Relaxed structures: Fm-3m CoSi2(111) on Pm-3m ScPt(110)

5 cells of CoSi2(111) on 4 of ScPt(110), with [1-21] along [001]; the film is strained by +1.0% and −1.1% in the plane and +0.2% along its normal. The learned potential PET-MAD placed the film on the substrate, for up to three pairs of terminations. DFT then relaxed up to 6 Å on each side of the interface, with the rest of the substrate held and the rest of the film rigid, and the same atoms of each slab alone.

The interface (20 Co, 20 Pt, 20 Sc and 40 Si atoms), relaxed in r2SCAN+rVV10:
100
Lattice="-6.5641 0 0 -3.2821 -9.2831 0 0 0 35.84" pbc="T T F"
Sc -6.561 -4.651 7.088
Sc -3.279 -4.651 7.088
Sc -6.561 -0.009 7.088
Sc -3.279 -0.009 7.088
Pt -8.205 -6.974 7.346
Pt -4.923 -6.974 7.346
Pt -4.923 -2.333 7.346
Pt -1.641 -2.333 7.346
Sc -6.564 -6.972 9.435
Sc -3.282 -6.972 9.435
Pt -4.927 -4.652 9.389
Pt -1.645 -4.652 9.389
Sc -6.564 -2.331 9.435
Sc -3.282 -2.331 9.435
Pt -4.927 -0.011 9.389
Pt -1.645 -0.011 9.389
Pt -8.205 -6.962 11.723
Pt -4.923 -6.962 11.723
Sc -6.564 -4.641 11.723
Sc -3.282 -4.641 11.723
Pt -4.923 -2.321 11.723
Pt -1.641 -2.321 11.723
Sc -3.282 0 11.723
Sc 0 0 11.723
Sc -3.223 -2.323 13.94
Sc -3.256 -7 14.022
Sc -6.537 -6.922 14.016
Pt -4.923 -4.628 13.968
Sc -6.622 -2.318 14.014
Pt -4.935 -0.011 13.975
Pt -8.167 -4.638 14.146
Pt -1.601 -0.003 14.143
Pt -4.886 -2.326 15.949
Pt -4.867 -7.152 16.19
Pt -8.137 -6.77 16.186
Sc -6.668 -9.224 16.311
Sc -3.384 -4.71 16.317
Pt -1.716 -2.32 16.336
Sc -6.539 -4.481 16.554
Sc -6.542 -0.156 16.565
Si -8.419 -7.85 18.32
Si -5.138 -6.048 18.321
Si -5.11 -2.3 18.308
Si -1.925 -4.041 18.427
Si -1.928 -0.558 18.439
Co -4.078 -7.938 18.883
Co -7.363 -5.952 18.876
Co -4.075 -4.188 18.99
Co -7.275 -2.301 18.983
Co -4.073 -0.42 18.999
Si -6.256 -7.834 19.741
Si -2.972 -6.055 19.738
Si -6.224 -4.162 19.77
Si -2.993 -2.305 19.808
Si -6.222 -0.445 19.775
Si -4.071 -7.881 21.239
Si -7.353 -6.002 21.236
Si -4.069 -4.165 21.299
Si -7.34 -2.3 21.285
Si -4.069 -0.437 21.303
Co -6.243 -7.853 22.011
Co -2.961 -6.028 22.009
Co -6.252 -4.163 22.036
Co -2.959 -2.301 22.049
Co -6.252 -0.436 22.04
Si -8.412 -7.864 22.799
Si -5.13 -6.015 22.799
Si -1.858 -4.168 22.799
Si -5.142 -2.3 22.8
Si -1.859 -0.429 22.799
Si -6.236 -7.863 24.328
Si -2.954 -6.006 24.328
Si -6.236 -4.15 24.328
Si -2.954 -2.293 24.328
Si -6.236 -0.436 24.328
Co -8.407 -7.864 25.099
Co -5.125 -6.007 25.099
Co -1.843 -4.151 25.099
Co -5.125 -2.294 25.099
Co -1.843 -0.437 25.099
Si -4.015 -7.863 25.874
Si -7.297 -6.007 25.874
Si -4.015 -4.15 25.874
Si -7.297 -2.293 25.874
Si -4.015 -0.437 25.874
Si -8.412 -7.867 27.395
Si -5.13 -6.011 27.395
Si -1.848 -4.154 27.395
Si -5.13 -2.297 27.395
Si -1.848 -0.441 27.395
Co -4.025 -7.869 28.173
Co -7.307 -6.013 28.173
Co -4.025 -4.156 28.173
Co -7.307 -2.299 28.173
Co -4.025 -0.443 28.173
Si -6.201 -7.866 28.793
Si -2.918 -6.009 28.793
Si -6.2 -4.152 28.793
Si -2.918 -2.296 28.793
Si -6.201 -0.439 28.793

The strained slab of Fm-3m CoSi2(111) alone (20 Co and 40 Si atoms), relaxed in r2SCAN+rVV10:
60
Lattice="-6.5641 0 0 -3.2821 -9.2831 0 0 0 24" pbc="T T F"
Si -8.435 -7.874 6.763
Si -5.153 -6.018 6.763
Si -1.871 -4.161 6.763
Si -5.153 -2.305 6.763
Si -1.871 -0.448 6.763
Co -4.042 -7.877 7.417
Co -7.324 -6.02 7.417
Co -4.042 -4.163 7.417
Co -7.324 -2.307 7.417
Co -4.042 -0.45 7.417
Si -6.219 -7.878 8.175
Si -2.937 -6.021 8.175
Si -6.219 -4.165 8.175
Si -2.937 -2.308 8.175
Si -6.219 -0.451 8.175
Si -4.044 -7.873 9.701
Si -7.326 -6.016 9.701
Si -4.044 -4.159 9.701
Si -7.326 -2.303 9.701
Si -4.044 -0.446 9.701
Co -6.224 -7.874 10.474
Co -2.942 -6.017 10.474
Co -6.224 -4.16 10.474
Co -2.942 -2.304 10.474
Co -6.224 -0.447 10.474
Si -8.399 -7.874 11.223
Si -5.117 -6.017 11.223
Si -1.835 -4.161 11.223
Si -5.117 -2.304 11.223
Si -1.835 -0.448 11.223
Si -6.218 -7.873 12.763
Si -2.936 -6.016 12.763
Si -6.218 -4.16 12.763
Si -2.936 -2.303 12.763
Si -6.218 -0.446 12.763
Co -8.389 -7.874 13.534
Co -5.107 -6.017 13.534
Co -1.825 -4.16 13.534
Co -5.107 -2.304 13.534
Co -1.825 -0.447 13.534
Si -3.997 -7.873 14.308
Si -7.279 -6.016 14.308
Si -3.997 -4.16 14.308
Si -7.279 -2.303 14.308
Si -3.997 -0.447 14.308
Si -8.394 -7.877 15.83
Si -5.112 -6.02 15.83
Si -1.83 -4.164 15.83
Si -5.112 -2.307 15.83
Si -1.83 -0.451 15.83
Co -4.007 -7.879 16.608
Co -7.289 -6.022 16.608
Co -4.007 -4.166 16.608
Co -7.289 -2.309 16.608
Co -4.007 -0.453 16.608
Si -6.182 -7.875 17.227
Si -2.9 -6.019 17.227
Si -6.182 -4.162 17.227
Si -2.9 -2.306 17.227
Si -6.182 -0.449 17.227
